Relaxed surfaces of Ti3Al4Au2 (I4/mmm)

Miller indices refer to the conventional cell with roughly a = 2.9 Å, c = 35.3 Å. A slab's termination, or an adsorbate's site, needn't be the most stable one. Unless it was free, the lattice is the bulk crystal's, which may come from another functional.

A (001) slab (4 Al, 2 Au and 3 Ti atoms), relaxed in r2SCAN:
9
Lattice="2.8896 0 0 0 2.8896 0 0 0 29.9162" pbc="T T F"
Au 0 0 7.398
Al 1.445 1.445 9.129
Ti 0 0 11.06
Al 1.445 1.445 13.022
Ti 0 0 14.958
Al 1.445 1.445 16.894
Ti 0 0 18.856
Al 1.445 1.445 20.787
Au 0 0 22.518

A (001) slab with F added as an adsorbate (20 Al, 10 Au, 1 F and 15 Ti atoms), relaxed in r2SCAN with the first 25 atoms held:
46
Lattice="2.8896 5.7791 0 -5.7791 2.8896 0 0 0 29.9162" pbc="T T F"
Au 0 0 6.148
Au -2.89 2.89 6.148
Au 0 2.89 6.148
Au -2.89 5.779 6.148
Au 0 5.779 6.148
Al -1.445 1.445 7.879
Al -4.334 4.334 7.879
Al -1.445 4.334 7.879
Al 1.445 4.334 7.879
Al -1.445 7.224 7.879
Ti 0 0 9.81
Ti -2.89 2.89 9.81
Ti 0 2.89 9.81
Ti -2.89 5.779 9.81
Ti 0 5.779 9.81
Al -1.445 1.445 11.772
Al -4.334 4.334 11.772
Al -1.445 4.334 11.772
Al 1.445 4.334 11.772
Al -1.445 7.224 11.772
Ti 0 0 13.708
Ti -2.89 2.89 13.708
Ti 0 2.89 13.708
Ti -2.89 5.779 13.708
Ti 0 5.779 13.708
Al -1.446 1.446 15.65
Al -4.334 4.333 15.65
Al -1.444 4.334 15.653
Al 1.445 4.334 15.651
Al -1.446 7.225 15.653
Ti -0.006 0.004 17.623
Ti -2.89 2.89 17.614
Ti 0.006 2.886 17.623
Ti -2.892 5.783 17.619
Ti 0.002 5.775 17.619
Al -1.443 1.448 19.549
Al -4.337 4.331 19.549
Al -1.424 4.32 19.559
Al 1.445 4.334 19.588
Al -1.466 7.238 19.559
Au -2.89 2.89 21.276
Au 0.014 2.987 21.311
Au -2.876 5.714 21.293
Au -0.014 5.844 21.293
Au -2.903 8.571 21.311
F 0 1.445 22.949

A (001) slab with F added as an adsorbate (20 Al, 10 Au, 1 F and 15 Ti atoms), relaxed in r2SCAN with the first 25 atoms held:
46
Lattice="2.8896 5.7791 0 -5.7791 2.8896 0 0 0 29.9162" pbc="T T F"
Au 0 0 6.148
Au -2.89 2.89 6.148
Au 0 2.89 6.148
Au -2.89 5.779 6.148
Au 0 5.779 6.148
Al -1.445 1.445 7.879
Al -4.334 4.334 7.879
Al -1.445 4.334 7.879
Al 1.445 4.334 7.879
Al -1.445 7.224 7.879
Ti 0 0 9.81
Ti -2.89 2.89 9.81
Ti 0 2.89 9.81
Ti -2.89 5.779 9.81
Ti 0 5.779 9.81
Al -1.445 1.445 11.772
Al -4.334 4.334 11.772
Al -1.445 4.334 11.772
Al 1.445 4.334 11.772
Al -1.445 7.224 11.772
Ti 0 0 13.708
Ti -2.89 2.89 13.708
Ti 0 2.89 13.708
Ti -2.89 5.779 13.708
Ti 0 5.779 13.708
Al -1.445 1.445 15.644
Al -4.334 4.335 15.646
Al -1.445 4.335 15.646
Al 1.445 4.334 15.646
Al -1.445 7.224 15.646
Ti -5.776 2.89 17.609
Ti -2.892 2.889 17.609
Ti 0 2.892 17.609
Ti -2.89 5.779 17.626
Ti 0 5.776 17.609
Al -1.445 1.445 19.507
Al -4.323 4.322 19.552
Al -1.432 4.345 19.552
Al 1.432 4.323 19.552
Al -1.456 7.236 19.552
Au -2.893 2.929 21.266
Au 0.04 2.893 21.266
Au -2.89 5.779 21.318
Au -0.04 5.775 21.266
Au -2.886 8.629 21.266
F -1.445 1.445 22.754

A (001) slab with F added as an adsorbate (20 Al, 10 Au, 1 F and 15 Ti atoms), relaxed in r2SCAN with the first 25 atoms held:
46
Lattice="2.8896 5.7791 0 -5.7791 2.8896 0 0 0 29.9162" pbc="T T F"
Au 0 0 6.148
Au -2.89 2.89 6.148
Au 0 2.89 6.148
Au -2.89 5.779 6.148
Au 0 5.779 6.148
Al -1.445 1.445 7.879
Al -4.334 4.334 7.879
Al -1.445 4.334 7.879
Al 1.445 4.334 7.879
Al -1.445 7.224 7.879
Ti 0 0 9.81
Ti -2.89 2.89 9.81
Ti 0 2.89 9.81
Ti -2.89 5.779 9.81
Ti 0 5.779 9.81
Al -1.445 1.445 11.772
Al -4.334 4.334 11.772
Al -1.445 4.334 11.772
Al 1.445 4.334 11.772
Al -1.445 7.224 11.772
Ti 0 0 13.708
Ti -2.89 2.89 13.708
Ti 0 2.89 13.708
Ti -2.89 5.779 13.708
Ti 0 5.779 13.708
Al -1.438 1.44 15.655
Al -4.34 4.328 15.655
Al -1.445 4.334 15.651
Al 1.45 4.341 15.655
Al -1.451 7.229 15.655
Ti -2.891 2.884 17.615
Ti 0.006 2.888 17.615
Ti -2.895 5.781 17.615
Ti 0.001 5.785 17.615
Ti 0 0 17.686
Al -1.445 4.334 19.531
Al -1.446 1.45 19.556
Al -4.329 4.336 19.556
Al 1.44 4.333 19.556
Al -1.443 7.219 19.556
Au 0 0 21.247
Au -2.848 2.872 21.284
Au 0.018 2.932 21.284
Au -2.908 5.737 21.284
Au -0.042 5.797 21.284
F 0 0 23.295
